Relaxed surfaces of Ra2Ba2O7 (P4/nmm)

Miller indices refer to the conventional cell with roughly a = 5.5 Å, c = 13.5 Å. A slab's termination, or an adsorbate's site, needn't be the most stable one. Unless it was free, the lattice is the bulk crystal's, which may come from another functional.

A (001) slab (4 Ba, 14 O and 4 Ra atoms), relaxed in r2SCAN with the first 10 atoms held:
22
Lattice="5.4831 0 0 0 5.4831 0 0 0 27.4613" pbc="T T F"
O 4.112 1.371 11.415
O 1.371 4.112 11.415
Ra 4.112 4.112 12.077
Ra 1.371 1.371 12.317
O 4.112 1.371 12.871
O 1.371 4.112 12.871
O 1.371 1.371 15.155
Ba 4.112 1.371 15.458
Ba 1.371 4.112 15.458
O 4.112 4.112 15.761
O 1.371 1.371 7.97
O 4.112 4.112 7.959
Ba 4.112 1.371 8.742
Ba 1.371 4.112 8.742
O 4.112 4.112 9.446
O 1.371 1.371 9.465
O 4.112 1.371 18.027
O 1.371 4.112 18.027
Ra 4.112 4.112 18.548
Ra 1.371 1.371 18.887
O 4.112 1.371 19.513
O 1.371 4.112 19.513

A (100) slab (8 Ba, 28 O and 8 Ra atoms), relaxed in r2SCAN:
44
Lattice="5.4831 0 0 0 13.522 0 0 0 24.1447" pbc="T T F"
O 4.112 2.639 7.874
Ra 1.371 3.478 7.886
O 4.112 4.124 7.926
Ra 1.371 10.449 7.937
O 1.371 6.073 8.042
O 4.112 9.497 8.04
Ba 4.112 0.026 8.077
Ba 4.112 6.857 8.096
O 1.371 7.555 8.146
O 4.112 10.976 8.056
O 1.371 13.139 8.19
O 4.112 0.283 10.578
O 1.371 2.583 10.577
Ra 4.112 3.201 10.641
O 1.371 4.061 10.578
Ba 1.371 0.005 10.715
O 4.112 6.036 10.671
Ba 1.371 6.786 10.707
O 4.112 7.518 10.721
O 1.371 9.477 10.723
Ra 4.112 10.184 10.726
O 1.371 10.953 10.714
O 4.112 2.569 13.431
Ra 1.371 3.338 13.418
O 4.112 4.045 13.421
O 1.371 6.004 13.424
Ba 4.112 6.736 13.437
Ba 4.112 13.517 13.429
O 1.371 7.486 13.474
Ra 1.371 10.321 13.504
O 4.112 9.461 13.567
O 4.112 10.939 13.568
O 1.371 13.239 13.566
O 4.112 0.383 15.955
O 4.112 5.967 15.999
Ba 1.371 6.665 16.049
O 1.371 2.546 16.089
O 1.371 4.025 16.105
O 4.112 7.449 16.103
Ba 1.371 13.496 16.068
Ra 4.112 3.073 16.207
O 1.371 9.398 16.219
Ra 4.112 10.045 16.259
O 1.371 10.883 16.271

A (001) slab (4 Ba, 14 O and 4 Ra atoms), relaxed in r2SCAN with the first 12 atoms held:
22
Lattice="5.4831 0 0 0 5.4831 0 0 0 27.1573" pbc="T T F"
O 4.112 1.371 10.851
O 1.371 4.112 10.851
Ra 4.112 4.112 11.405
Ra 1.371 1.371 11.644
O 4.112 1.371 12.306
O 1.371 4.112 12.306
O 1.371 1.371 14.287
O 4.112 4.112 14.301
Ba 4.112 1.371 15.024
Ba 1.371 4.112 15.024
O 1.371 1.371 15.747
O 4.112 4.112 15.761
Ba 4.112 1.371 8.349
Ba 1.371 4.112 8.349
O 1.371 1.371 8.523
O 4.112 4.112 8.58
O 4.112 1.371 17.696
O 1.371 4.112 17.696
Ra 4.112 4.112 18.444
Ra 1.371 1.371 18.45
O 4.112 1.371 19.191
O 1.371 4.112 19.191

A (201) slab (16 Ba, 56 O and 16 Ra atoms), relaxed in r2SCAN:
88
Lattice="5.4831 0 0 0 27.5943 0 0 0 26.9549" pbc="T T F"
O 1.371 5.805 7.977
Ba 4.112 6.664 8.113
O 1.371 7.263 8.278
O 4.112 9.155 8.477
Ra 1.371 9.845 8.699
O 1.371 23.012 8.663
Ra 4.112 24.066 8.736
O 4.112 10.582 8.83
O 1.371 24.428 9.1
Ba 4.112 13.026 9.588
O 4.112 26.569 9.605
Ba 1.371 26.843 9.666
O 1.371 13.312 9.758
O 1.371 1.736 9.982
Ra 4.112 2.381 10.037
O 4.112 15.495 10.116
Ra 1.371 16.047 10.114
O 4.112 5.102 10.293
O 1.371 3.147 10.391
O 4.112 16.943 10.379
Ba 1.371 5.746 10.608
O 4.112 6.53 10.719
O 1.371 18.72 10.986
Ba 4.112 19.464 10.98
O 1.371 8.549 11.125
O 4.112 22.223 11.053
O 1.371 20.177 11.243
Ra 1.371 22.77 11.33
Ra 4.112 9.369 11.403
O 1.371 9.977 11.512
O 4.112 23.654 11.455
O 4.112 12.174 11.964
Ba 1.371 12.453 12.172
Ba 4.112 26.219 12.194
O 1.371 26.619 12.196
O 4.112 1.192 12.555
O 1.371 14.959 12.718
Ra 1.371 1.794 12.828
O 4.112 2.656 12.754
Ra 4.112 15.746 12.9
O 1.371 16.389 13.08
O 1.371 4.544 13.307
Ba 4.112 5.288 13.314
O 1.371 6.012 13.501
O 4.112 18.314 13.454
Ba 1.371 19.038 13.641
O 4.112 19.781 13.647
O 4.112 7.936 13.875
Ra 1.371 8.58 14.055
Ra 4.112 22.532 14.127
O 4.112 9.367 14.237
O 1.371 21.67 14.201
O 1.371 23.134 14.4
Ba 4.112 11.873 14.783
O 4.112 25.301 14.759
Ba 1.371 25.701 14.761
O 1.371 12.152 14.991
O 4.112 14.349 15.443
O 1.371 0.671 15.5
Ra 4.112 1.555 15.625
Ra 1.371 14.957 15.552
O 4.112 4.148 15.712
O 4.112 15.777 15.83
O 1.371 2.103 15.902
Ba 1.371 4.862 15.975
O 4.112 5.606 15.968
O 1.371 17.796 16.236
Ba 4.112 18.58 16.347
O 1.371 7.383 16.576
O 4.112 21.179 16.564
O 1.371 19.224 16.662
Ra 4.112 8.279 16.841
O 1.371 8.83 16.839
Ra 1.371 21.945 16.918
O 4.112 22.59 16.973
O 4.112 11.013 17.197
Ba 4.112 25.077 17.289
O 1.371 25.351 17.35
Ba 1.371 11.299 17.367
O 4.112 27.492 17.855
O 1.371 13.744 18.125
Ra 1.371 0.26 18.219
O 4.112 1.314 18.292
Ra 4.112 14.481 18.256
O 1.371 15.171 18.478
O 4.112 17.063 18.677
Ba 1.371 17.662 18.842
O 4.112 18.521 18.978

A (101) slab (12 Ba, 42 O and 12 Ra atoms), relaxed in r2SCAN:
66
Lattice="5.4831 0 0 0 14.5914 0 0 0 31.6616" pbc="T T F"
O 1.371 7.505 7.987
Ra 4.112 8.56 8.243
O 1.371 8.828 8.653
O 1.371 2.937 9.377
Ba 4.112 3.819 9.593
O 4.112 10.82 9.607
Ba 1.371 11.046 9.731
O 1.371 4.306 9.958
O 4.112 6.314 10.186
O 1.371 13.413 10.5
Ra 1.371 6.83 10.592
Ra 4.112 14.03 10.68
O 4.112 7.626 10.864
O 1.371 0.105 11.21
O 4.112 1.996 11.546
Ba 1.371 2.588 11.978
Ba 4.112 9.944 12.101
O 4.112 3.338 12.188
O 1.371 10.283 12.17
O 4.112 12.386 12.933
O 1.371 5.176 13.056
Ra 4.112 6.029 13.283
Ra 1.371 12.926 13.286
O 4.112 13.768 13.454
O 1.371 6.55 13.601
O 1.371 0.904 14.397
Ba 4.112 1.63 14.533
O 4.112 8.621 14.452
Ba 1.371 8.918 14.588
O 1.371 2.292 14.914
O 4.112 4.163 15.466
O 1.371 11.294 15.628
Ra 1.371 4.761 15.803
Ra 4.112 12.059 15.858
O 4.112 5.527 16.034
O 1.371 12.657 16.195
O 4.112 14.529 16.747
Ba 1.371 0.599 17.129
Ba 4.112 7.902 17.074
O 1.371 8.199 17.209
O 4.112 1.325 17.264
O 4.112 10.27 18.06
O 1.371 3.053 18.208
Ra 4.112 3.894 18.376
Ra 1.371 10.791 18.378
O 4.112 11.644 18.606
O 1.371 4.434 18.729
O 4.112 6.538 19.492
O 1.371 13.482 19.473
Ba 1.371 6.877 19.56
Ba 4.112 14.233 19.683
O 1.371 0.233 20.116
O 4.112 2.124 20.452
O 1.371 9.195 20.798
Ra 1.371 2.79 20.982
Ra 4.112 9.99 21.07
O 4.112 3.408 21.161
O 1.371 10.506 21.475
O 4.112 12.515 21.703
Ba 4.112 5.775 21.93
O 1.371 6 22.054
Ba 1.371 13.002 22.069
O 4.112 13.883 22.285
O 4.112 7.993 23.009
Ra 1.371 8.261 23.419
O 4.112 9.315 23.675

A (001) slab (8 Ba, 28 O and 8 Ra atoms), relaxed in r2SCAN with the first 24 atoms held:
44
Lattice="5.4831 0 0 0 5.4831 0 0 0 40.9833" pbc="T T F"
O 4.112 1.371 12.871
O 1.371 4.112 12.871
O 1.371 1.371 15.155
Ba 4.112 1.371 15.458
Ba 1.371 4.112 15.458
O 4.112 4.112 15.761
O 4.112 1.371 18.046
O 1.371 4.112 18.046
Ra 4.112 4.112 18.6
Ra 1.371 1.371 18.84
O 4.112 1.371 19.501
O 1.371 4.112 19.501
O 1.371 1.371 21.482
O 4.112 4.112 21.496
Ba 4.112 1.371 22.219
Ba 1.371 4.112 22.219
O 1.371 1.371 22.942
O 4.112 4.112 22.957
O 4.112 1.371 24.937
O 1.371 4.112 24.937
Ra 4.112 4.112 25.599
Ra 1.371 1.371 25.839
O 4.112 1.371 26.393
O 1.371 4.112 26.393
O 1.371 1.371 7.952
O 4.112 4.112 7.955
Ba 4.112 1.371 8.729
Ba 1.371 4.112 8.729
O 1.371 1.371 9.447
O 4.112 4.112 9.444
O 4.112 1.371 11.396
O 1.371 4.112 11.396
Ra 4.112 4.112 12.096
Ra 1.371 1.371 12.279
O 1.371 1.371 28.676
Ba 4.112 1.371 28.983
Ba 1.371 4.112 28.983
O 4.112 4.112 29.304
O 4.112 1.371 31.55
O 1.371 4.112 31.55
Ra 4.112 4.112 32.075
Ra 1.371 1.371 32.41
O 4.112 1.371 33.035
O 1.371 4.112 33.035

A (001) slab (8 Ba, 28 O and 8 Ra atoms), relaxed in r2SCAN with the first 24 atoms held:
44
Lattice="5.4831 0 0 0 5.4831 0 0 0 40.6793" pbc="T T F"
O 1.371 1.371 14.287
O 4.112 4.112 14.301
Ba 4.112 1.371 15.024
Ba 1.371 4.112 15.024
O 1.371 1.371 15.747
O 4.112 4.112 15.761
O 4.112 1.371 17.742
O 1.371 4.112 17.742
Ra 4.112 4.112 18.404
Ra 1.371 1.371 18.643
O 4.112 1.371 19.197
O 1.371 4.112 19.197
O 1.371 1.371 21.482
Ba 4.112 1.371 21.785
Ba 1.371 4.112 21.785
O 4.112 4.112 22.088
O 4.112 1.371 24.373
O 1.371 4.112 24.373
Ra 4.112 4.112 24.927
Ra 1.371 1.371 25.166
O 4.112 1.371 25.828
O 1.371 4.112 25.828
O 1.371 1.371 27.809
O 4.112 4.112 27.823
Ba 4.112 1.371 8.362
Ba 1.371 4.112 8.362
O 1.371 1.371 8.568
O 4.112 4.112 8.587
O 4.112 1.371 10.852
O 1.371 4.112 10.852
Ra 1.371 1.371 11.534
Ra 4.112 4.112 11.522
O 4.112 1.371 12.323
O 1.371 4.112 12.323
Ba 4.112 1.371 28.555
Ba 1.371 4.112 28.555
O 1.371 1.371 29.286
O 4.112 4.112 29.306
O 4.112 1.371 31.235
O 1.371 4.112 31.235
Ra 1.371 1.371 31.992
Ra 4.112 4.112 31.985
O 4.112 1.371 32.73
O 1.371 4.112 32.73
